Relaxed structures from a DFT study of a C vacancy near the interface of SiO2 on 4H-SiC(11-20)

They can include metastable forms and reference structures, such as a clean host or a free molecule. Learned potentials proposed many of the starting structures, and made any amorphous part.

A periodic cell (C79H4O57Si106, charge -4), relaxed in r2SCAN:
246
Lattice="10.6618 0 0 0 10.0772 0 0.455 0.5969 26.1351" pbc="T T T"
C 8.129 2.101 0.509
C 2.893 2.176 0.59
C 6.46 9.518 0.607
Si 8.184 0.185 0.691
Si 4.585 5.233 0.721
C 4.576 7.118 0.665
C 9.941 7.156 0.713
Si 6.364 7.627 0.677
Si 1.063 2.629 0.781
Si 6.357 2.716 0.777
C 0.935 4.524 0.755
C 6.345 4.592 0.815
Si 9.924 5.331 0.789
Si 0.987 7.943 0.799
Si 2.681 0.287 0.877
Si 9.083 2.687 2.13
Si 0.488 10.048 2.064
Si 5.503 0.138 2.175
C 0.17 1.999 2.233
Si 3.743 2.706 2.19
C 3.708 4.584 2.235
Si 1.918 5.22 2.244
C 7.278 7.097 2.233
Si 9.063 7.779 2.211
C 9.091 9.655 2.179
C 5.502 2.034 2.261
C 9.044 4.588 2.269
Si 7.275 5.215 2.308
C 1.967 7.083 2.306
Si 3.708 7.728 2.257
C 3.758 9.619 2.267
Si 8.216 0.176 3.708
C 2.84 2.06 3.737
C 8.178 2.072 3.712
C 6.427 9.61 3.729
Si 2.859 0.162 3.779
Si 1.043 2.654 3.752
Si 6.398 2.668 3.776
C 1.049 4.556 3.789
C 6.374 4.561 3.81
Si 4.6 5.207 3.778
Si 9.944 5.206 3.787
C 4.629 7.099 3.781
C 9.946 7.11 3.764
Si 1.077 7.725 3.786
Si 6.399 7.73 3.763
C 1.12 9.596 3.807
Si 5.523 0.148 5.283
Si 0.192 0.153 5.285
C 0.169 2.047 5.311
C 5.505 2.044 5.302
Si 3.722 2.67 5.286
Si 9.06 2.676 5.275
C 3.72 4.559 5.313
C 9.052 4.566 5.32
Si 1.942 5.189 5.316
Si 7.277 5.196 5.325
C 1.955 7.078 5.339
C 7.288 7.091 5.304
Si 3.729 7.714 5.312
Si 9.067 7.722 5.295
C 3.752 9.602 5.322
C 9.07 9.61 5.283
C 2.833 2.043 6.829
C 8.168 2.046 6.822
Si 1.055 2.664 6.848
Si 6.388 2.663 6.836
C 4.622 7.08 6.844
C 9.95 7.085 6.843
Si 6.399 7.708 6.837
C 1.065 9.597 6.848
C 6.405 9.594 6.829
Si 2.844 10.224 6.845
Si 8.18 10.227 6.821
C 1.056 4.553 6.859
C 6.387 4.555 6.855
Si 4.61 5.186 6.851
Si 9.944 5.189 6.85
Si 1.068 7.708 6.854
C 0.167 2.04 8.395
C 5.497 2.035 8.357
Si 3.716 2.656 8.378
Si 9.053 2.659 8.374
C 3.721 4.548 8.386
C 9.054 4.55 8.382
Si 1.946 5.18 8.397
Si 7.276 5.181 8.389
C 1.953 7.078 8.394
C 7.287 7.075 8.373
Si 3.731 7.701 8.379
Si 9.062 7.702 8.378
C 3.726 9.589 8.388
C 9.059 9.591 8.369
Si 0.175 10.222 8.386
Si 5.505 10.218 8.371
C 2.827 2.033 9.905
C 8.159 2.031 9.903
Si 6.374 2.649 9.906
C 1.056 4.546 9.935
C 6.386 4.541 9.915
Si 4.607 5.168 9.934
Si 9.943 5.172 9.921
C 4.62 7.067 9.9
C 9.955 7.069 9.913
Si 1.066 7.702 9.931
Si 6.398 7.693 9.911
C 1.056 9.592 9.93
C 6.386 9.579 9.907
Si 2.837 10.221 9.938
Si 8.162 10.213 9.909
Si 1.056 2.654 9.953
C 5.489 2.029 11.403
C 9.05 4.532 11.448
C 7.311 7.043 11.429
Si 3.733 7.693 11.434
C 9.053 9.579 11.44
C 10.818 2.049 11.51
Si 3.703 2.632 11.486
Si 9.041 2.64 11.459
C 3.713 4.528 11.46
Si 7.265 5.147 11.466
Si 1.951 5.173 11.481
C 1.953 7.073 11.461
Si 9.074 7.692 11.452
C 3.714 9.579 11.478
Si 5.485 10.221 11.461
Si 10.828 10.232 11.476
C 4.669 6.995 12.887
Si 6.41 7.669 12.942
C 2.824 2.042 12.982
C 8.113 1.987 12.967
Si 6.315 2.584 13.026
C 6.372 4.501 12.998
C 1.076 4.587 13.041
Si 4.593 5.111 13.024
Si 9.948 5.175 12.971
C 9.967 7.066 13.002
Si 1.092 7.723 13.012
C 6.369 9.53 12.959
C 1.039 9.597 13.011
Si 8.112 10.169 12.973
Si 2.826 10.272 13.043
Si 1.119 2.678 13.083
C 5.45 1.879 14.384
Si 8.97 2.661 14.438
Si 3.867 7.643 14.378
C 9.015 4.546 14.488
Si 7.219 5.174 14.524
C 7.264 7.054 14.511
C 2.072 7.177 14.533
Si 9.016 7.637 14.52
C 3.765 9.467 14.501
C 9.016 9.495 14.464
Si 5.506 10.216 14.53
Si 10.724 10.18 14.5
C 10.735 1.999 14.575
C 3.695 4.558 14.605
Si 1.987 5.292 14.571
Si 3.833 2.558 14.889
H 8.507 9.884 15.353
H 2.738 1.758 15.476
O 4.776 7.193 15.705
O 0.951 5.026 15.811
O 6.239 9.396 15.808
O 6.336 4.79 15.856
Si 10.007 5.262 15.9
O 9.695 6.874 15.862
Si 6.298 7.772 15.936
O 3.129 9.372 15.861
O 0.607 9.456 15.865
O 8.487 2.272 15.989
O 0.371 2.39 15.989
Si 1.809 8.371 15.957
Si 4.734 4.531 16.166
O 4.383 3.012 16.523
Si 9.729 2.762 16.928
O 9.618 4.381 17.227
O 6.894 7.415 17.424
O 1.615 7.599 17.373
O 4.33 5.306 17.57
O 9.781 2.044 18.352
Si 1.585 7.907 18.948
Si 7.022 8.114 18.878
Si 4.454 4.616 19.011
O 8.421 8.94 18.97
O 5.705 9.026 19.061
O 3.752 3.201 19.308
O 3.068 8.412 19.286
O 0.408 8.97 19.278
O 6.022 4.433 19.351
O 3.962 0.669 19.633
Si 9.307 2.17 19.882
O 1.338 6.604 19.893
Si 4.326 9.209 19.865
O 7.769 2.61 19.981
Si 9.649 9.259 19.988
O 3.766 5.627 20.067
O 7.037 7.124 20.148
O 1.68 2.025 20.249
Si 3.297 1.979 20.225
O 9.529 0.705 20.494
Si 6.832 3.769 20.574
O 10.148 3.239 20.752
Si 2.397 5.863 20.884
Si 0.984 3.035 21.313
O 7.628 4.944 21.325
O 9.567 8.411 21.349
O 1.717 4.483 21.376
O 4.503 8.765 21.412
Si 6.999 6.403 21.592
O 5.849 3.196 21.684
O 3.656 1.998 21.806
O 2.862 6.791 22.138
O 5.491 6.454 22.196
Si 4.29 7.528 22.449
Si 4.981 2.285 22.671
O 7.932 7.046 22.724
O 1.035 2.333 22.771
Si 8.847 8.363 22.797
O 5.803 0.954 23.014
O 7.895 9.625 23.087
Si 7.118 0.689 23.938
O 8.011 2.046 23.93
O 4.338 8.11 23.946
O 9.97 8.172 23.918
O 4.598 3.042 24.021
O 10.057 3.705 24.06
Si 0.895 3.111 24.188
O 2.249 4.025 24.328
O 7.601 4.561 24.42
Si 8.644 3.294 24.771
Si 3.673 3.735 25.146
Si 10.231 8.871 25.359
O 9.18 10.129 25.45
O 6.425 10.433 25.384
O 4.331 5.186 25.505
Si 7.783 5.777 25.518
O 7.469 7.4 25.474
Si 3.88 8.418 25.484
O 1.001 9.548 25.505
O 0.853 2.383 25.626
H 6.037 2.876 25.75
O 9.385 5.561 25.682
O 3.64 10.035 25.71
O 2.486 7.691 25.825
H 1.898 5.559 26.03

A periodic cell (C79H4O57Si106, charge -3, net moment 1 μB), relaxed in r2SCAN:
246
Lattice="10.6618 0 0 0 10.0772 0 0.455 0.5969 26.1351" pbc="T T T"
C 8.122 2.103 0.514
C 2.879 2.168 0.599
C 6.452 9.517 0.607
Si 8.174 0.186 0.695
Si 4.576 5.224 0.717
C 4.563 7.11 0.662
C 9.927 7.155 0.726
Si 6.351 7.626 0.676
Si 1.051 2.63 0.792
Si 6.349 2.717 0.781
C 0.925 4.524 0.761
C 6.338 4.591 0.82
Si 9.914 5.331 0.795
Si 0.972 7.942 0.815
Si 2.671 0.276 0.866
Si 9.073 2.693 2.138
Si 0.469 10.048 2.073
Si 5.492 0.144 2.174
C 0.159 2.003 2.245
Si 3.732 2.708 2.194
C 3.696 4.586 2.236
Si 1.908 5.225 2.247
C 7.263 7.103 2.238
Si 9.049 7.785 2.219
C 9.08 9.662 2.186
C 5.492 2.04 2.269
C 9.033 4.593 2.277
Si 7.264 5.221 2.312
C 1.956 7.089 2.314
Si 3.697 7.732 2.256
C 3.746 9.623 2.265
Si 8.202 0.189 3.712
C 2.828 2.07 3.745
C 8.165 2.084 3.723
C 6.413 9.622 3.734
Si 2.846 0.172 3.778
Si 1.031 2.666 3.758
Si 6.385 2.68 3.784
C 1.036 4.568 3.797
C 6.361 4.572 3.818
Si 4.588 5.218 3.778
Si 9.931 5.219 3.791
C 4.615 7.109 3.785
C 9.931 7.122 3.774
Si 1.062 7.739 3.79
Si 6.385 7.742 3.765
C 1.107 9.609 3.815
Si 0.178 0.171 5.287
Si 5.509 0.165 5.287
C 0.154 2.065 5.322
C 5.491 2.062 5.32
Si 3.71 2.688 5.288
Si 9.046 2.694 5.281
C 3.707 4.576 5.318
C 9.038 4.584 5.329
Si 1.93 5.208 5.318
Si 7.263 5.214 5.33
C 1.941 7.096 5.346
C 7.273 7.109 5.313
Si 3.715 7.731 5.311
Si 9.051 7.741 5.301
C 3.738 9.618 5.324
C 9.056 9.629 5.291
Si 2.83 0.169 6.839
Si 8.163 0.171 6.825
C 2.819 2.066 6.838
C 8.151 2.068 6.837
Si 1.04 2.688 6.85
Si 4.598 5.21 6.848
Si 6.385 7.733 6.84
C 6.389 9.619 6.84
Si 6.373 2.688 6.851
C 1.045 4.576 6.867
C 6.373 4.578 6.868
Si 9.932 5.213 6.852
C 4.607 7.103 6.851
C 9.935 7.109 6.853
Si 1.052 7.732 6.854
C 1.05 9.62 6.856
C 0.148 2.068 8.406
C 5.479 2.064 8.395
Si 3.701 2.685 8.374
Si 9.035 2.692 8.379
C 3.709 4.575 8.393
C 9.043 4.581 8.392
Si 1.934 5.21 8.394
Si 7.268 5.213 8.393
C 1.938 7.105 8.401
C 7.271 7.107 8.385
Si 3.714 7.731 8.378
Si 9.045 7.735 8.38
C 3.713 9.617 8.386
C 9.04 9.622 8.381
Si 0.154 10.25 8.388
Si 5.488 10.247 8.374
C 2.806 2.056 9.91
C 8.138 2.068 9.927
Si 1.032 2.69 9.946
Si 6.362 2.69 9.932
C 1.046 4.578 9.945
C 6.382 4.576 9.933
Si 4.605 5.206 9.922
Si 9.932 5.213 9.918
C 4.611 7.098 9.904
C 9.94 7.107 9.926
Si 1.054 7.734 9.928
Si 6.384 7.733 9.912
C 1.036 9.624 9.936
C 6.365 9.623 9.928
Si 2.815 10.233 9.92
Si 8.147 10.249 9.913
Si 3.688 2.682 11.435
C 7.293 7.102 11.441
Si 3.717 7.72 11.42
C 5.462 2.072 11.485
C 10.789 2.083 11.518
Si 9.017 2.691 11.464
C 3.712 4.565 11.462
C 9.05 4.58 11.461
Si 1.946 5.214 11.475
Si 7.271 5.211 11.458
C 1.941 7.104 11.467
Si 9.058 7.744 11.46
C 3.692 9.602 11.468
C 9.028 9.627 11.454
Si 5.455 10.257 11.478
Si 10.799 10.262 11.465
C 2.75 2.039 12.922
C 4.665 7.043 12.901
Si 6.413 7.746 12.949
C 8.093 2.043 13.003
Si 6.335 2.684 13.046
C 6.39 4.57 13.022
Si 4.611 5.167 12.999
Si 9.961 5.233 12.969
C 9.963 7.116 13.008
Si 1.083 7.75 13.007
C 1.016 9.625 13.012
C 6.333 9.624 13
Si 2.797 10.24 13.003
Si 8.103 10.212 12.989
Si 1.033 2.728 13.063
C 1.095 4.625 13.054
Si 3.579 2.598 14.441
Si 8.981 2.73 14.443
Si 3.864 7.688 14.391
C 9.047 4.611 14.485
Si 7.291 5.297 14.498
C 2.082 7.209 14.534
C 7.272 7.153 14.51
Si 9.026 7.708 14.523
C 3.73 9.528 14.503
C 9.008 9.563 14.482
Si 10.716 10.218 14.508
C 5.359 2.035 14.566
C 10.728 2.038 14.593
C 3.733 4.503 14.591
Si 2.004 5.329 14.591
Si 5.453 10.231 14.569
H 8.52 9.945 15.385
H 2.867 2.102 15.635
O 4.76 7.248 15.729
O 0.973 5.059 15.828
O 6.203 9.458 15.84
O 5.453 2.697 15.913
O 6.438 5.001 15.868
Si 10.027 5.318 15.909
O 9.709 6.927 15.86
O 3.086 9.442 15.859
O 0.584 9.479 15.872
O 8.463 2.347 15.98
O 0.351 2.428 16.009
Si 4.983 4.29 15.99
Si 6.291 7.815 15.958
Si 1.791 8.4 15.962
Si 9.699 2.814 16.946
O 9.62 4.435 17.227
O 4.324 4.648 17.42
O 6.895 7.462 17.433
O 1.62 7.592 17.35
O 9.702 2.085 18.358
Si 1.658 7.794 18.945
Si 7.078 8.109 18.912
Si 4.5 4.32 18.982
O 8.517 8.867 18.983
O 5.779 9.055 19.127
O 3.218 8.087 19.244
O 3.898 2.877 19.303
O 6.072 4.312 19.331
O 0.536 8.902 19.337
O 3.706 10.483 19.606
O 1.348 6.467 19.83
Si 9.302 2.121 19.92
O 3.73 5.388 19.9
Si 4.345 9.051 19.867
Si 9.749 9.195 20.005
O 7.75 2.481 20.116
O 7.059 7.067 20.137
Si 3.259 1.771 20.262
O 1.661 1.977 20.263
O 9.627 0.653 20.462
Si 6.825 3.693 20.625
O 10.142 3.201 20.774
Si 2.431 5.732 20.804
Si 0.974 2.976 21.339
O 7.637 4.883 21.329
O 1.744 4.397 21.378
O 9.631 8.368 21.37
O 4.532 8.683 21.424
Si 7.028 6.352 21.592
O 5.753 3.208 21.695
O 3.677 1.789 21.817
O 2.925 6.673 22.029
O 5.519 6.379 22.188
Si 4.307 7.438 22.448
Si 4.969 2.213 22.685
O 7.956 7.02 22.709
O 1.035 2.289 22.799
Si 8.879 8.333 22.806
O 5.866 0.93 22.996
O 7.94 9.607 23.078
Si 7.167 0.67 23.942
O 8.039 2.04 23.928
O 4.293 8.025 23.939
O 9.984 8.142 23.942
O 4.548 2.961 24.025
O 10.06 3.71 24.056
Si 0.889 3.1 24.202
O 2.241 4.015 24.333
O 7.597 4.556 24.422
Si 8.649 3.297 24.776
Si 3.662 3.71 25.15
Si 10.224 8.867 25.374
O 6.436 10.427 25.374
O 4.339 5.157 25.497
Si 7.776 5.773 25.523
O 7.46 7.397 25.473
Si 3.86 8.396 25.48
O 0.988 9.556 25.527
O 9.165 10.122 25.451
O 0.836 2.382 25.643
O 9.377 5.555 25.688
O 3.637 10.018 25.698
H 6.028 2.872 25.754
O 2.462 7.685 25.835
H 1.888 5.555 26.033

A periodic cell (C79H4O57Si106, charge -2), relaxed in r2SCAN:
246
Lattice="10.6618 0 0 0 10.0772 0 0.455 0.5969 26.1351" pbc="T T T"
C 8.123 2.103 0.514
C 2.877 2.163 0.601
C 6.453 9.517 0.605
Si 8.175 0.188 0.693
Si 4.578 5.222 0.715
C 4.564 7.109 0.663
C 9.929 7.155 0.728
Si 6.353 7.626 0.674
Si 1.05 2.63 0.79
Si 6.35 2.717 0.778
C 0.926 4.524 0.762
C 6.339 4.591 0.819
Si 9.914 5.33 0.793
Si 0.976 7.935 0.808
Si 2.675 0.272 0.865
Si 9.072 2.693 2.134
Si 0.46 10.055 2.08
Si 5.493 0.145 2.171
C 0.16 2.003 2.246
Si 3.732 2.708 2.192
C 3.696 4.587 2.236
Si 1.908 5.227 2.243
C 7.263 7.104 2.239
Si 9.049 7.785 2.217
C 9.081 9.662 2.188
C 5.492 2.041 2.27
C 9.033 4.593 2.277
Si 7.265 5.221 2.309
C 1.956 7.094 2.313
Si 3.699 7.732 2.253
C 3.747 9.623 2.267
Si 8.2 0.191 3.71
C 2.828 2.071 3.747
C 8.165 2.084 3.724
C 6.413 9.623 3.735
Si 2.844 0.174 3.775
Si 1.032 2.668 3.756
Si 6.385 2.681 3.781
C 1.037 4.57 3.796
C 6.361 4.573 3.819
Si 4.588 5.218 3.774
Si 9.932 5.22 3.788
C 4.615 7.11 3.786
C 9.931 7.123 3.776
Si 1.06 7.742 3.786
Si 6.384 7.743 3.762
C 1.105 9.611 3.818
Si 0.176 0.173 5.285
Si 5.508 0.166 5.282
C 0.154 2.067 5.322
C 5.491 2.062 5.322
Si 3.71 2.689 5.284
Si 9.046 2.696 5.276
C 3.707 4.577 5.319
C 9.039 4.586 5.33
Si 1.93 5.21 5.313
Si 7.264 5.216 5.326
C 1.942 7.097 5.347
C 7.274 7.11 5.315
Si 3.715 7.732 5.307
Si 9.051 7.743 5.297
C 3.737 9.619 5.327
C 9.054 9.63 5.294
Si 2.826 0.17 6.834
Si 8.162 0.175 6.821
C 2.818 2.066 6.839
C 8.151 2.071 6.838
Si 1.039 2.69 6.845
Si 6.374 2.689 6.846
Si 4.598 5.211 6.844
Si 9.931 5.215 6.847
Si 1.052 7.733 6.85
Si 6.382 7.734 6.835
C 6.388 9.62 6.843
C 1.042 4.578 6.868
C 6.373 4.58 6.87
C 4.607 7.104 6.852
C 9.935 7.11 6.855
C 1.048 9.621 6.859
C 0.147 2.069 8.407
C 5.479 2.067 8.398
Si 3.7 2.688 8.367
Si 9.034 2.693 8.374
C 3.708 4.577 8.394
C 9.04 4.582 8.395
Si 1.933 5.212 8.39
Si 7.265 5.213 8.388
C 1.938 7.108 8.403
C 7.271 7.107 8.388
Si 3.715 7.73 8.371
Si 9.046 7.735 8.376
C 3.709 9.618 8.391
C 9.039 9.623 8.383
Si 5.486 10.248 8.369
Si 0.153 10.251 8.381
C 2.805 2.062 9.909
C 8.138 2.069 9.928
Si 1.03 2.693 9.941
Si 6.361 2.691 9.932
C 1.046 4.581 9.945
C 6.377 4.58 9.94
Si 4.6 5.208 9.92
Si 9.933 5.213 9.916
C 4.609 7.101 9.908
C 9.94 7.109 9.926
Si 1.051 7.734 9.924
Si 6.384 7.732 9.909
C 1.032 9.626 9.939
C 6.366 9.622 9.926
Si 2.811 10.245 9.914
Si 8.144 10.25 9.908
Si 3.682 2.683 11.432
C 7.294 7.109 11.45
Si 3.719 7.717 11.425
C 5.459 2.071 11.489
C 10.787 2.085 11.517
Si 9.017 2.695 11.459
C 3.71 4.566 11.466
C 9.048 4.584 11.461
Si 1.942 5.214 11.473
Si 7.271 5.211 11.462
C 1.943 7.108 11.467
Si 9.065 7.74 11.455
C 3.694 9.607 11.466
C 9.022 9.627 11.46
Si 5.459 10.255 11.454
Si 10.798 10.262 11.47
C 2.747 2.039 12.92
C 4.661 7.04 12.905
C 8.097 2.052 13.003
Si 6.342 2.692 13.041
C 6.39 4.575 13.027
Si 4.608 5.163 13.003
Si 9.959 5.235 12.97
C 9.963 7.118 13.011
Si 1.083 7.748 13.009
Si 6.396 7.743 12.953
C 1.01 9.625 13.016
C 6.318 9.634 12.996
Si 2.777 10.236 12.991
Si 8.098 10.231 12.986
Si 1.029 2.729 13.061
C 1.091 4.626 13.054
Si 3.576 2.599 14.441
Si 8.984 2.736 14.449
Si 3.862 7.684 14.395
C 9.044 4.616 14.487
Si 7.29 5.303 14.503
C 2.081 7.211 14.537
C 7.269 7.164 14.51
Si 9.028 7.707 14.53
C 3.729 9.526 14.488
C 8.998 9.563 14.474
Si 10.708 10.222 14.513
C 5.364 2.045 14.575
C 10.729 2.042 14.593
C 3.731 4.503 14.592
Si 1.999 5.33 14.598
Si 5.458 10.225 14.582
H 8.506 9.941 15.377
H 2.881 2.089 15.638
O 4.756 7.262 15.736
O 0.968 5.061 15.831
O 3.069 9.477 15.819
O 6.203 9.467 15.844
O 5.47 2.7 15.894
O 6.435 5.011 15.87
Si 10.023 5.319 15.918
O 9.706 6.929 15.863
O 0.571 9.476 15.871
O 8.462 2.346 15.977
O 0.349 2.433 16.006
Si 4.983 4.293 15.998
Si 6.291 7.818 15.972
Si 1.788 8.409 15.964
Si 9.696 2.81 16.956
O 9.612 4.433 17.227
O 1.639 7.607 17.349
O 4.324 4.635 17.424
O 6.902 7.471 17.436
O 9.7 2.08 18.361
Si 7.085 8.114 18.925
Si 4.503 4.304 18.992
Si 1.671 7.791 18.952
O 8.527 8.864 18.982
O 5.784 9.062 19.124
O 3.236 8.07 19.242
O 3.908 2.855 19.289
O 6.076 4.303 19.329
O 0.546 8.896 19.337
O 3.688 10.467 19.608
O 1.355 6.458 19.822
Si 9.303 2.115 19.929
O 3.728 5.368 19.906
Si 4.35 9.046 19.872
Si 9.758 9.189 20.01
O 7.75 2.473 20.118
O 7.059 7.067 20.142
Si 3.258 1.763 20.261
O 1.662 1.984 20.259
O 9.635 0.647 20.464
Si 6.829 3.688 20.629
O 10.141 3.198 20.776
Si 2.431 5.726 20.808
Si 0.974 2.975 21.342
O 7.643 4.881 21.325
O 1.738 4.398 21.388
O 9.635 8.359 21.371
O 4.544 8.678 21.426
Si 7.032 6.348 21.598
O 5.755 3.209 21.7
O 3.681 1.787 21.812
O 2.928 6.674 22.025
O 5.522 6.371 22.19
Si 4.313 7.432 22.448
Si 4.971 2.209 22.684
O 7.96 7.016 22.714
O 1.037 2.282 22.799
Si 8.883 8.329 22.808
O 5.866 0.925 22.993
O 7.945 9.604 23.079
Si 7.167 0.666 23.938
O 8.038 2.037 23.93
O 4.298 8.02 23.941
O 9.99 8.143 23.944
O 4.547 2.951 24.027
O 10.061 3.707 24.057
Si 0.889 3.095 24.201
O 2.24 4.011 24.337
O 7.596 4.554 24.422
Si 8.649 3.295 24.772
Si 3.662 3.705 25.148
Si 10.227 8.868 25.375
O 6.437 10.425 25.373
O 4.338 5.151 25.5
Si 7.777 5.773 25.519
O 7.462 7.397 25.474
Si 3.863 8.391 25.477
O 0.993 9.554 25.539
O 9.172 10.124 25.453
O 0.835 2.378 25.645
O 9.378 5.556 25.687
O 3.637 10.014 25.701
H 6.027 2.868 25.755
O 2.465 7.679 25.835
H 1.887 5.552 26.031

A periodic cell (C79H4O57Si106, charge -2), relaxed in r2SCAN:
246
Lattice="10.6618 0 0 0 10.0772 0 0.455 0.5969 26.1351" pbc="T T T"
C 8.13 2.108 0.527
C 2.805 1.976 0.605
Si 1.241 8.203 0.617
C 6.477 9.517 0.622
Si 2.814 9.994 0.612
Si 8.187 0.193 0.712
Si 4.588 5.177 0.728
C 4.595 7.058 0.671
Si 6.366 7.619 0.677
Si 1.027 2.589 0.788
Si 6.358 2.72 0.781
C 0.948 4.512 0.754
C 6.361 4.588 0.826
Si 9.977 5.413 0.792
C 10.068 7.269 0.75
Si 9.054 2.736 2.146
Si 0.187 0.097 2.246
Si 5.485 0.154 2.177
Si 3.688 2.647 2.176
C 3.676 4.558 2.236
Si 1.904 5.266 2.221
C 7.285 7.114 2.239
Si 3.703 7.722 2.235
Si 9.075 7.79 2.215
C 3.747 9.613 2.241
C 0.131 2.045 2.285
C 5.477 2.045 2.264
C 9.052 4.633 2.272
Si 7.275 5.233 2.312
C 1.95 7.16 2.277
C 9.011 9.669 2.264
C 8.145 2.099 3.733
Si 2.82 0.164 3.754
Si 8.149 0.204 3.764
C 2.809 2.061 3.753
Si 1.026 2.7 3.78
Si 6.365 2.691 3.782
C 1.041 4.596 3.796
C 6.359 4.578 3.819
Si 4.581 5.205 3.769
Si 9.932 5.238 3.797
C 4.616 7.097 3.78
C 9.931 7.135 3.789
Si 6.384 7.739 3.763
Si 1.061 7.752 3.775
C 6.379 9.623 3.756
C 1.057 9.626 3.859
Si 0.156 0.185 5.33
Si 5.474 0.169 5.289
C 0.145 2.08 5.337
C 5.476 2.065 5.325
Si 3.695 2.688 5.287
Si 9.034 2.707 5.286
C 3.698 4.577 5.323
C 9.033 4.594 5.337
Si 1.925 5.221 5.317
Si 7.256 5.219 5.329
C 1.932 7.109 5.346
C 7.266 7.113 5.32
Si 3.706 7.729 5.299
Si 9.043 7.748 5.306
C 3.705 9.618 5.321
C 9.033 9.638 5.323
Si 2.806 0.17 6.842
Si 8.143 0.179 6.842
C 2.807 2.067 6.845
C 8.139 2.076 6.848
Si 4.588 5.212 6.846
Si 6.37 7.734 6.839
Si 1.03 2.699 6.859
Si 6.361 2.692 6.851
C 1.036 4.586 6.875
C 6.365 4.582 6.874
Si 9.923 5.221 6.855
C 4.596 7.106 6.852
C 9.926 7.115 6.864
Si 1.042 7.739 6.859
C 1.029 9.626 6.894
C 6.366 9.623 6.85
C 5.469 2.068 8.404
C 10.799 2.073 8.419
Si 3.69 2.689 8.374
Si 9.024 2.697 8.384
C 3.7 4.579 8.399
C 9.032 4.585 8.402
Si 1.925 5.215 8.398
Si 7.256 5.214 8.393
C 1.929 7.11 8.41
C 7.261 7.109 8.391
Si 3.705 7.73 8.374
Si 9.037 7.737 8.385
C 3.696 9.618 8.397
C 9.024 9.626 8.4
Si 5.471 10.249 8.379
Si 10.803 10.253 8.405
C 2.796 2.062 9.916
C 8.128 2.07 9.937
Si 6.352 2.691 9.938
C 6.368 4.58 9.944
Si 4.591 5.207 9.926
Si 9.925 5.214 9.924
C 4.599 7.101 9.912
C 9.931 7.109 9.934
Si 1.041 7.736 9.933
Si 6.374 7.731 9.914
C 6.354 9.621 9.934
Si 2.8 10.245 9.924
Si 8.132 10.251 9.924
Si 1.022 2.694 9.952
C 1.038 4.582 9.953
C 1.021 9.627 9.959
Si 3.674 2.682 11.44
Si 3.71 7.716 11.432
C 5.451 2.069 11.493
C 10.779 2.084 11.527
Si 9.009 2.694 11.468
C 3.702 4.564 11.473
C 9.041 4.582 11.468
Si 1.935 5.213 11.481
Si 7.263 5.21 11.467
C 1.935 7.107 11.474
C 7.286 7.107 11.452
Si 9.057 7.738 11.463
C 3.684 9.606 11.473
C 9.013 9.625 11.472
Si 5.449 10.253 11.461
Si 10.789 10.261 11.487
C 2.74 2.036 12.928
C 4.653 7.037 12.911
C 8.089 2.049 13.01
Si 6.335 2.689 13.044
C 6.383 4.572 13.031
Si 4.601 5.16 13.011
Si 9.953 5.232 12.979
C 9.957 7.115 13.018
Si 1.077 7.745 13.019
Si 6.388 7.739 12.956
C 1.002 9.621 13.031
C 6.31 9.63 13.001
Si 2.768 10.233 13.001
Si 8.09 10.228 12.998
Si 1.022 2.726 13.072
C 1.085 4.623 13.062
Si 3.571 2.595 14.447
Si 3.856 7.68 14.403
Si 8.977 2.731 14.456
C 9.038 4.611 14.493
Si 7.285 5.299 14.507
C 2.075 7.206 14.545
C 7.263 7.159 14.506
Si 9.023 7.701 14.538
C 3.721 9.522 14.495
C 8.991 9.557 14.486
Si 10.702 10.216 14.528
C 5.359 2.039 14.574
C 10.722 2.036 14.603
C 3.727 4.498 14.602
Si 1.993 5.325 14.608
Si 5.45 10.221 14.585
H 8.499 9.932 15.391
H 2.878 2.083 15.646
O 4.755 7.26 15.741
O 0.961 5.053 15.839
O 3.062 9.473 15.827
O 6.197 9.465 15.845
O 5.476 2.689 15.892
O 6.431 5.006 15.874
Si 10.015 5.31 15.928
O 9.699 6.921 15.869
O 0.563 9.466 15.886
O 8.451 2.34 15.98
O 0.339 2.426 16.016
Si 4.984 4.279 16.005
Si 6.291 7.816 15.967
Si 1.784 8.401 15.975
Si 9.683 2.799 16.964
O 9.604 4.421 17.235
O 4.337 4.59 17.439
O 6.935 7.468 17.413
O 1.647 7.587 17.353
O 9.676 2.052 18.36
Si 7.13 8.091 18.907
Si 4.521 4.23 19
Si 1.702 7.746 18.959
O 8.569 8.847 18.976
O 5.819 9.021 19.131
O 3.277 7.996 19.232
O 3.954 2.764 19.282
O 6.092 4.25 19.347
O 0.59 8.859 19.36
O 3.684 10.389 19.64
O 1.369 6.411 19.819
Si 9.304 2.068 19.935
O 3.711 5.272 19.901
Si 4.381 8.98 19.874
Si 9.796 9.151 20.02
O 7.747 2.395 20.148
O 7.142 7.005 20.084
Si 3.28 1.703 20.275
O 1.688 1.948 20.277
O 9.678 0.61 20.467
Si 6.852 3.637 20.647
O 10.148 3.158 20.764
Si 2.431 5.662 20.808
O 7.721 4.822 21.296
Si 0.971 2.928 21.352
O 1.722 4.356 21.412
O 9.66 8.32 21.381
O 4.594 8.592 21.419
Si 7.089 6.286 21.537
O 5.774 3.202 21.735
O 3.715 1.741 21.822
O 5.553 6.227 22.04
O 2.961 6.605 22.012
Si 4.386 7.301 22.391
Si 5.001 2.167 22.698
O 7.926 7.015 22.686
O 1 2.237 22.812
Si 8.893 8.298 22.813
O 5.935 0.907 22.983
O 8.013 9.611 23.088
Si 7.237 0.68 23.932
O 8.1 2.058 23.899
O 4.512 7.786 23.905
O 9.957 8.084 23.978
O 4.558 2.871 24.055
O 10.083 3.755 24.073
Si 0.874 3.061 24.21
O 2.25 3.933 24.345
O 7.637 4.575 24.439
Si 8.674 3.306 24.772
Si 3.647 3.587 25.175
O 1.049 9.577 25.317
Si 4.022 8.312 25.373
Si 10.281 8.877 25.361
O 4.083 9.966 25.401
O 6.564 10.499 25.39
Si 7.805 5.794 25.534
O 7.468 7.41 25.472
O 9.238 10.142 25.501
O 4.337 5.019 25.565
O 0.768 2.361 25.661
O 9.41 5.649 25.709
O 2.563 7.706 25.688
H 6.042 2.883 25.751
H 1.919 5.531 26.022
